Relaxed structures from a DFT study of the aqueous cleavage of the Si-O bond of Si(OH)2-O in the ring Si(OH)2O(SiH2O)3 (a cluster model of SiO2) by F⁻; 3 further explicit waters

They can include metastable forms and fragments. Learned potentials proposed many of the starting structures.

The reactants' complex (1 F, 14 H, 9 O and 4 Si atoms, charge -1, singlet), relaxed in B3LYP-D4 in a continuum of water:
28
pbc="F F F"
O -0.929 -0.419 -2.051
Si -0.888 0.277 -0.592
O -1.421 -0.659 0.631
O 0.642 0.772 -0.272
Si 1.727 1.099 0.906
O 1.367 2.551 1.586
Si 0.331 3.81 1.703
O -1.171 3.358 1.231
Si -2.256 3.001 0.057
O -1.867 1.579 -0.653
F 0.692 -2.298 -2.433
O 0.012 -2.869 1.039
O -0.717 -4.178 -1.303
O 2.286 -2.118 -0.37
H -0.274 -1.174 -2.234
H -0.904 -1.493 0.83
H 1.669 0.073 1.965
H 3.065 1.195 0.295
H 0.26 4.22 3.118
H 0.804 4.907 0.833
H -2.233 4.057 -0.976
H -3.582 2.88 0.69
H -0.34 -3.434 0.311
H 0.897 -2.601 0.693
H -0.205 -3.482 -1.803
H -1.643 -4.04 -1.552
H 1.74 -2.18 -1.203
H 2.939 -2.83 -0.446

The products' complex (1 F, 14 H, 9 O and 4 Si atoms, charge -1, singlet), relaxed in B3LYP-D4 in a continuum of water:
28
pbc="F F F"
O -1.571 -0.411 -1.179
Si -1.333 1.122 -0.901
O 0.18 1.688 -1.143
O -1.799 1.569 0.614
Si -1.386 2.538 1.863
O 0.104 2.148 2.426
Si 1.406 1.161 2.308
O 0.943 -0.335 1.84
Si -0.161 -1.555 1.932
O -0.56 -2.079 0.439
F -2.264 2.044 -1.867
O 1.311 -2.5 -1.605
O 2.275 0.046 -1.422
O -0.631 -1.594 -3.355
H -1.01 -1.406 -0.21
H 0.936 1.05 -1.259
H -1.352 3.952 1.43
H -2.369 2.326 2.943
H 2.029 1.095 3.646
H 2.347 1.687 1.303
H 0.454 -2.693 2.645
H -1.346 -1.038 2.658
H 0.745 -2.489 -0.802
H 0.668 -2.302 -2.326
H 1.98 -0.9 -1.498
H 2.748 0.228 -2.248
H -1.299 -2.224 -3.663
H -1.047 -1.128 -2.57

An intermediate (1 F, 14 H, 9 O and 4 Si atoms, charge -1, singlet), relaxed in B3LYP-D4 in a continuum of water:
28
pbc="F F F"
O -0.489 3.422 -0.485
Si -0.376 1.834 0.027
O -1.738 0.953 0.488
O -0.487 1.255 -1.597
Si -1.221 0.206 -2.573
O -0.546 -1.297 -2.44
Si 0.724 -2.148 -1.869
O 1.541 -1.273 -0.734
Si 2.184 0.243 -0.548
O 1.153 1.191 0.271
F -0.287 2.425 1.72
O 0.547 -2.011 1.949
O 0.579 0.403 3.335
O -1.983 -1.826 0.725
H -0.445 4.057 0.243
H -2.001 1.121 1.404
H -2.663 0.052 -2.276
H -1.03 0.644 -3.975
H 0.243 -3.377 -1.213
H 1.64 -2.451 -2.99
H 3.4 0.091 0.274
H 2.507 0.783 -1.887
H 1.01 -1.837 1.11
H 0.562 -1.15 2.431
H 0.273 1.158 2.785
H -0.019 0.389 4.097
H -1.943 -0.863 0.542
H -1.133 -1.994 1.188

A reactant or product on its own (8 H, 6 O and 4 Si atoms, singlet), relaxed in B3LYP-D4 in a continuum of water:
18
pbc="F F F"
O -2.211 0.746 1.467
Si -0.635 1.121 1.252
O -0.137 2.342 2.213
O -0.339 1.629 -0.256
Si 0.154 1.433 -1.803
O 0.907 -0.01 -1.973
Si 0.904 -1.643 -1.851
O 0.409 -2.089 -0.355
Si 0.445 -1.83 1.262
O 0.181 -0.243 1.573
H -2.886 1.43 1.338
H -0.275 2.275 3.17
H -1.032 1.48 -2.681
H 1.126 2.494 -2.123
H -0.047 -2.215 -2.824
H 2.286 -2.11 -2.078
H 1.777 -2.171 1.799
H -0.627 -2.641 1.869

A reactant or product on its own (1 F, 9 H, 6 O and 4 Si atoms, singlet), relaxed in B3LYP-D4 in a continuum of water:
20
pbc="F F F"
O -0.837 -1.258 1.432
Si -1.647 -1.685 0.049
O -0.685 -1.535 -1.261
Si 0.373 -0.791 -2.261
O 1.637 -0.192 -1.412
Si 2.347 0.28 -0.02
O 1.422 1.418 0.723
Si -0.053 1.975 1.055
O -0.736 1.3 2.36
O -0.928 1.819 -0.305
F 0.103 3.525 1.439
H -0.876 0.329 2.257
H -2.071 -3.097 0.124
H -2.779 -0.745 -0.023
H -0.301 0.312 -2.971
H 0.895 -1.805 -3.198
H 3.645 0.898 -0.344
H 2.483 -0.876 0.887
H -0.103 -1.807 1.752
H -1.89 1.935 -0.282
